Relaxed crystal structures

Pt3Ge (Cmcm), relaxed in r2SCAN:
{"group": "Cmcm", "cell": {"a": 3.936, "b": 16.495, "c": 4.006}, "sites": [["Pt", "4c", 0, 0.7508, 0.25], ["Pt", "4c", 0, 0.9365, 0.25], ["Pt", "4c", 0, 0.5631, 0.25], ["Ge", "4c", 0, 0.1552, 0.25]]}

Pt2Ge (I4/mmm), relaxed in r2SCAN:
{"group": "I4/mmm", "cell": {"a": 3.971, "c": 6.32}, "sites": [["Pt", "4d", 0, 0.5, 0.25], ["Ge", "2a", 0, 0, 0]]}

Pt3Ge (R-3), relaxed in r2SCAN:
{"group": "R-3", "cell": {"a": 4.905, "c": 18.543}, "sites": [["Ge", "6c", 0, 0, 0.3327], ["Pt", "18f", 0.3299, -0.0001, 0.1018]]}

Pt3Ge (C2/m), relaxed in r2SCAN:
{"group": "C2/m", "cell": {"a": 7.864, "b": 7.893, "c": 5.478, "beta": 133.67}, "sites": [["Pt", "4g", 0, 0.1946, 0], ["Pt", "4h", 0, 0.2675, 0.5], ["Pt", "4i", 0.2789, 0, 0.6147], ["Ge", "4i", 0.2775, 0, 0.0572]]}

PtGe2 (Fm-3m), relaxed in r2SCAN:
{"group": "Fm-3m", "cell": {"a": 6.016}, "sites": [["Pt", "4a", 0, 0, 0], ["Ge", "8c", 0.25, 0.25, 0.25]]}
